Relaxed structures from a DFT study of SiH2Br2 adsorbed on α-cristobalite SiO2(101) with 4.9 single silanols per nm²

They can include metastable forms and reference structures, such as a clean host or a free molecule. Learned potentials proposed many of the starting structures, and made any amorphous part.

A slab (Br2H18O64Si33), relaxed in r2SCAN+rVV10 with the first 40 atoms held:
117
Lattice="12.8567 0 0 -2.0524 12.6918 0 0 0 29" pbc="T T F"
H 7.08 2.814 5
H 3.353 5.987 5
H -0.375 9.16 5
H 8.755 12.333 5
H 1.73 0.184 5.474
H 10.859 3.357 5.474
H 7.132 6.53 5.474
H 3.405 9.703 5.474
O 5.86 1.102 6.332
O 2.133 4.275 6.332
O 11.262 7.448 6.332
O 7.535 10.621 6.332
Si 6.589 2.542 6.355
Si 2.862 5.715 6.355
Si -0.866 8.888 6.355
Si 8.264 12.061 6.355
Si 2.254 0.294 6.843
O 9.267 0.518 6.773
Si 11.383 3.467 6.843
O 5.539 3.691 6.773
Si 7.656 6.64 6.843
O 1.812 6.864 6.773
Si 3.929 9.813 6.843
O 10.941 10.037 6.773
O 0 2.816 6.898
O 9.129 5.989 6.898
O 5.402 9.162 6.898
O 1.675 12.335 6.898
Si 5.232 0.017 7.345
O 2.383 1.84 7.29
Si 1.505 3.19 7.345
O 11.512 5.013 7.29
Si 10.634 6.363 7.345
O 7.785 8.186 7.29
Si 6.907 9.536 7.345
O 4.058 11.358 7.29
O 7.806 2.577 7.414
O 4.078 5.75 7.414
O 0.351 8.923 7.414
O 9.48 12.096 7.414
Si 1.645 8.065 7.849
Si 9.105 1.719 7.855
O 10.408 2.673 7.864
Si 5.377 4.894 7.854
O 6.681 5.846 7.864
O 2.954 9.013 7.866
Si 10.781 11.239 7.853
O -0.774 12.195 7.863
O 5.263 0.653 8.825
O 1.538 3.827 8.825
O 10.656 7 8.825
O 6.94 10.147 8.837
O 1.394 7.496 9.339
O 8.91 1.154 9.357
O 5.18 4.349 9.364
O 10.6 10.673 9.354
O 0.073 2.143 10.211
O 9.216 5.321 10.238
O 1.793 11.63 10.221
Si 4.602 0.37 10.264
Si 0.863 3.557 10.259
Si 9.996 6.743 10.27
O 5.482 8.487 10.264
Si 6.292 9.893 10.29
O 3.558 1.554 10.609
O -0.156 4.757 10.603
O 8.976 7.942 10.619
O 5.276 11.108 10.613
Si 9.384 1.349 10.896
Si 5.645 4.521 10.906
Si 1.912 7.663 10.861
Si 11.076 10.876 10.89
O 3.384 7.022 10.989
O 10.861 0.745 11.127
O 7.126 3.929 11.13
O -0.305 10.269 11.128
O 9.492 2.911 11.294
O 2.051 9.217 11.284
O -1.665 12.441 11.28
O 5.76 0.398 11.392
Si 12.406 1.123 11.365
O 2.02 3.551 11.391
Si 8.673 4.299 11.38
O 5.727 6.07 11.373
O 11.163 6.749 11.389
Si 4.892 7.455 11.365
O 7.444 9.898 11.421
Si 1.247 10.614 11.37
Si 3.339 2.686 11.747
O 8.342 0.551 11.842
O 4.614 3.678 11.826
Si -0.384 5.877 11.752
O 0.894 6.868 11.838
Si 8.785 9.059 11.786
O 10.026 10.096 11.83
Si 5.032 12.229 11.755
O -0.236 1.843 12.815
O 8.863 5.005 12.838
O 5.01 8.24 12.786
O 1.48 11.326 12.821
H 0.656 1.781 13.181
O 3.026 1.963 13.176
H 9.763 5.016 13.19
O -0.714 5.149 13.17
H 8.526 7.393 13.242
O 8.639 8.349 13.231
H 2.384 11.276 13.163
O 4.687 11.501 13.171
H 3.308 1.044 13.263
H -0.419 4.237 13.275
H 5.047 10.615 13.299
H 5.156 7.713 13.582
Br 2.904 5.52 14.32
H 5.231 3.575 14.545
Si 4.708 4.72 15.304
Br 6.28 6.296 15.334
H 4.384 4.396 16.703

A slab (Br2H18O64Si33), relaxed in r2SCAN+rVV10 with the first 40 atoms held:
117
Lattice="12.8567 0 0 -2.0524 12.6918 0 0 0 29" pbc="T T F"
H 7.08 2.814 5
H 3.353 5.987 5
H -0.375 9.16 5
H 8.755 12.333 5
H 1.73 0.184 5.474
H 10.859 3.357 5.474
H 7.132 6.53 5.474
H 3.405 9.703 5.474
O 5.86 1.102 6.332
O 2.133 4.275 6.332
O 11.262 7.448 6.332
O 7.535 10.621 6.332
Si 6.589 2.542 6.355
Si 2.862 5.715 6.355
Si -0.866 8.888 6.355
Si 8.264 12.061 6.355
Si 2.254 0.294 6.843
O 9.267 0.518 6.773
Si 11.383 3.467 6.843
O 5.539 3.691 6.773
Si 7.656 6.64 6.843
O 1.812 6.864 6.773
Si 3.929 9.813 6.843
O 10.941 10.037 6.773
O 0 2.816 6.898
O 9.129 5.989 6.898
O 5.402 9.162 6.898
O 1.675 12.335 6.898
Si 5.232 0.017 7.345
O 2.383 1.84 7.29
Si 1.505 3.19 7.345
O 11.512 5.013 7.29
Si 10.634 6.363 7.345
O 7.785 8.186 7.29
Si 6.907 9.536 7.345
O 4.058 11.358 7.29
O 7.806 2.577 7.414
O 4.078 5.75 7.414
O 0.351 8.923 7.414
O 9.48 12.096 7.414
Si 9.1 1.718 7.85
O 10.409 2.667 7.866
Si 5.379 4.893 7.853
O 6.681 5.849 7.863
Si 1.65 8.065 7.855
O 2.953 9.019 7.864
Si 10.779 11.24 7.854
O -0.773 12.192 7.864
O 5.254 0.652 8.826
O 1.538 3.801 8.837
O 10.665 6.999 8.825
O 6.941 10.173 8.825
O 8.848 1.15 9.339
O 5.198 4.327 9.354
O 1.455 7.5 9.357
O 10.581 10.695 9.364
O 9.25 5.281 10.219
O 5.477 8.487 10.21
O 1.763 11.664 10.239
Si 4.595 0.394 10.271
O 0.083 2.138 10.264
Si 0.891 3.545 10.29
Si 10.005 6.714 10.264
Si 6.267 9.9 10.259
O 3.575 1.593 10.622
O -0.127 4.759 10.614
O 8.96 7.896 10.61
O 5.247 11.1 10.604
Si 9.367 1.315 10.861
Si 5.675 4.529 10.89
Si 1.93 7.693 10.896
Si 11.047 10.865 10.906
O 10.839 0.675 10.986
O 7.151 3.922 11.126
O 3.407 7.089 11.125
O -0.328 10.273 11.128
O 9.506 2.868 11.286
O 5.79 6.093 11.281
O 2.037 9.255 11.297
O 5.763 0.4 11.39
Si 12.347 1.107 11.364
O 2.043 3.551 11.42
Si 8.703 4.266 11.369
O 11.164 6.742 11.392
Si 4.952 7.468 11.364
O 7.423 9.893 11.391
Si 1.218 10.643 11.38
O -1.728 12.413 11.376
Si 8.742 9.028 11.748
O 8.35 0.519 11.838
Si 3.384 2.712 11.787
O 4.625 3.749 11.83
Si -0.37 5.881 11.755
O 0.889 6.893 11.842
O 10.017 10.02 11.826
Si 5.02 12.22 11.753
O 12.464 1.894 12.784
O 8.935 4.98 12.819
O 5.165 8.189 12.814
O 1.404 11.349 12.838
H 3.114 1.05 13.246
O 3.24 2.005 13.233
H 9.838 4.93 13.162
O -0.715 5.153 13.171
H 6.057 8.127 13.181
O 8.43 8.306 13.177
H 2.304 11.365 13.192
O 4.692 11.491 13.171
H -0.357 4.267 13.298
H 8.71 7.386 13.262
H 4.981 10.576 13.271
H 12.606 1.37 13.582
Br 8.317 11.864 14.317
H 10.66 9.936 14.533
Si 10.127 11.071 15.3
Br -1.173 12.66 15.345
H 9.8 10.732 16.695

A slab (Br2H18O64Si33), relaxed in r2SCAN+rVV10 with the first 40 atoms held:
117
Lattice="12.8567 0 0 -2.0524 12.6918 0 0 0 29" pbc="T T F"
H 7.08 2.814 5
H 3.353 5.987 5
H -0.375 9.16 5
H 8.755 12.333 5
H 1.73 0.184 5.474
H 10.859 3.357 5.474
H 7.132 6.53 5.474
H 3.405 9.703 5.474
O 5.86 1.102 6.332
O 2.133 4.275 6.332
O 11.262 7.448 6.332
O 7.535 10.621 6.332
Si 6.589 2.542 6.355
Si 2.862 5.715 6.355
Si -0.866 8.888 6.355
Si 8.264 12.061 6.355
Si 2.254 0.294 6.843
O 9.267 0.518 6.773
Si 11.383 3.467 6.843
O 5.539 3.691 6.773
Si 7.656 6.64 6.843
O 1.812 6.864 6.773
Si 3.929 9.813 6.843
O 10.941 10.037 6.773
O 0 2.816 6.898
O 9.129 5.989 6.898
O 5.402 9.162 6.898
O 1.675 12.335 6.898
Si 5.232 0.017 7.345
O 2.383 1.84 7.29
Si 1.505 3.19 7.345
O 11.512 5.013 7.29
Si 10.634 6.363 7.345
O 7.785 8.186 7.29
Si 6.907 9.536 7.345
O 4.058 11.358 7.29
O 7.806 2.577 7.414
O 4.078 5.75 7.414
O 0.351 8.923 7.414
O 9.48 12.096 7.414
Si 10.774 11.238 7.849
Si 9.107 1.719 7.853
O 10.408 2.676 7.863
Si 5.377 4.892 7.855
O 6.68 5.846 7.864
Si 1.65 8.067 7.854
O 2.955 9.019 7.864
O -0.774 12.186 7.866
O 5.266 0.628 8.838
O 1.535 3.826 8.826
O 10.668 7.001 8.824
O 6.929 10.173 8.825
O 10.522 10.668 9.339
O 8.926 1.153 9.354
O 5.183 4.327 9.357
O 1.452 7.522 9.364
O 0.12 2.108 10.221
O 9.206 5.315 10.21
O 5.49 8.492 10.238
Si 4.618 0.372 10.29
Si 0.876 3.541 10.265
Si 9.994 6.729 10.258
Si 6.269 9.915 10.27
O 1.756 11.658 10.264
O 3.602 1.588 10.614
O -0.169 4.724 10.611
O 8.973 7.928 10.603
O 5.249 11.113 10.62
Si 9.402 1.356 10.89
Si 5.658 4.521 10.895
Si 1.919 7.693 10.906
Si 11.042 10.834 10.861
O -0.343 10.193 10.986
O 10.878 0.749 11.127
O 7.135 3.917 11.125
O 3.4 7.101 11.127
O 9.518 2.921 11.281
O 5.766 6.083 11.294
O -1.676 12.387 11.285
O 5.77 0.378 11.421
Si 12.43 1.093 11.37
O 2.035 3.57 11.392
Si 8.68 4.295 11.363
O 11.152 6.724 11.389
Si 4.946 7.471 11.379
O 2 9.241 11.375
O 7.437 9.921 11.389
Si 1.165 10.626 11.364
Si -0.388 5.858 11.748
O 8.352 0.577 11.83
Si 3.358 2.71 11.755
O 4.617 3.722 11.842
O 0.889 6.848 11.826
Si 8.746 9.048 11.752
O 10.025 10.037 11.837
Si 5.059 12.231 11.786
O -0.194 1.805 12.821
O 8.894 5.016 12.814
O 5.133 8.176 12.838
O 1.281 11.412 12.785
H 0.709 1.754 13.164
O 3.014 1.983 13.172
H 9.787 4.956 13.179
O -0.703 5.137 13.177
H 6.033 8.188 13.192
O 8.416 8.32 13.17
H 4.791 10.567 13.244
O 4.917 11.523 13.232
H 3.376 1.097 13.3
H -0.422 4.218 13.265
H 8.707 7.406 13.273
H 1.42 10.886 13.582
Br -0.807 8.696 14.319
H 1.525 6.757 14.543
Si 0.999 7.9 15.304
Br 2.566 9.48 15.339
H 0.674 7.572 16.703

A slab (Br2H18O64Si33), relaxed in r2SCAN+rVV10 with the first 40 atoms held:
117
Lattice="12.8567 0 0 -2.0524 12.6918 0 0 0 29" pbc="T T F"
H 7.08 2.814 5
H 3.353 5.987 5
H -0.375 9.16 5
H 8.755 12.333 5
H 1.73 0.184 5.474
H 10.859 3.357 5.474
H 7.132 6.53 5.474
H 3.405 9.703 5.474
O 5.86 1.102 6.332
O 2.133 4.275 6.332
O 11.262 7.448 6.332
O 7.535 10.621 6.332
Si 6.589 2.542 6.355
Si 2.862 5.715 6.355
Si -0.866 8.888 6.355
Si 8.264 12.061 6.355
Si 2.254 0.294 6.843
O 9.267 0.518 6.773
Si 11.383 3.467 6.843
O 5.539 3.691 6.773
Si 7.656 6.64 6.843
O 1.812 6.864 6.773
Si 3.929 9.813 6.843
O 10.941 10.037 6.773
O 0 2.816 6.898
O 9.129 5.989 6.898
O 5.402 9.162 6.898
O 1.675 12.335 6.898
Si 5.232 0.017 7.345
O 2.383 1.84 7.29
Si 1.505 3.19 7.345
O 11.512 5.013 7.29
Si 10.634 6.363 7.345
O 7.785 8.186 7.29
Si 6.907 9.536 7.345
O 4.058 11.358 7.29
O 7.806 2.577 7.414
O 4.078 5.75 7.414
O 0.351 8.923 7.414
O 9.48 12.096 7.414
Si 9.105 1.718 7.853
O 10.407 2.675 7.864
Si 5.378 4.891 7.855
O 6.679 5.849 7.863
Si 1.65 8.065 7.852
O 2.953 9.02 7.863
Si 10.78 11.238 7.854
O -0.775 12.194 7.863
O 5.246 0.66 8.823
O 1.524 3.832 8.823
O 10.647 7.007 8.823
O 6.924 10.179 8.823
O 8.917 1.139 9.35
O 5.2 4.314 9.354
O 1.449 7.496 9.35
O 10.591 10.669 9.355
O 0.044 2.187 10.238
O 9.164 5.368 10.239
O 5.442 8.545 10.249
O 1.719 11.708 10.244
Si 4.563 0.431 10.261
Si 0.838 3.599 10.259
Si 9.962 6.777 10.26
Si 6.241 9.953 10.262
O 3.55 1.646 10.586
O -0.175 4.815 10.577
O 8.956 7.996 10.59
O 5.233 11.174 10.581
Si 9.375 1.367 10.888
Si 5.648 4.542 10.897
Si 1.913 7.716 10.887
Si 11.048 10.889 10.895
O 3.384 7.11 11.133
O 10.845 0.764 11.16
O 9.494 2.939 11.236
O 7.119 3.945 11.181
O 5.758 6.115 11.242
O -0.338 10.284 11.16
O 2.033 9.283 11.259
O -1.691 12.458 11.261
O 5.72 0.452 11.392
Si 12.393 1.146 11.382
O 1.991 3.62 11.395
Si 8.672 4.318 11.381
O 11.119 6.787 11.393
Si 4.929 7.491 11.376
O 7.398 9.974 11.393
Si 1.21 10.665 11.384
Si 3.317 2.76 11.744
Si -0.41 5.928 11.733
Si 8.719 9.109 11.746
Si 4.994 12.284 11.739
O 8.312 0.595 11.834
O 4.586 3.756 11.83
O 0.852 6.933 11.827
O 9.989 10.108 11.837
O -0.224 1.838 12.84
O 8.945 4.987 12.842
O 5.158 8.166 12.844
O 1.45 11.35 12.845
H 9.862 4.961 13.15
O -0.75 5.189 13.146
O 4.645 11.548 13.149
H 0.683 1.795 13.174
O 2.967 2.02 13.153
H 6.054 8.077 13.202
O 8.365 8.384 13.159
H 2.359 11.313 13.173
H 3.346 1.147 13.304
H -0.383 4.31 13.293
H 8.751 7.52 13.34
H 5.039 10.683 13.31
Br 2.749 5.727 14.389
Br 6.366 5.391 14.736
Si 4.503 6.135 15.66
H 4.623 7.593 15.832
H 4.32 5.436 16.945
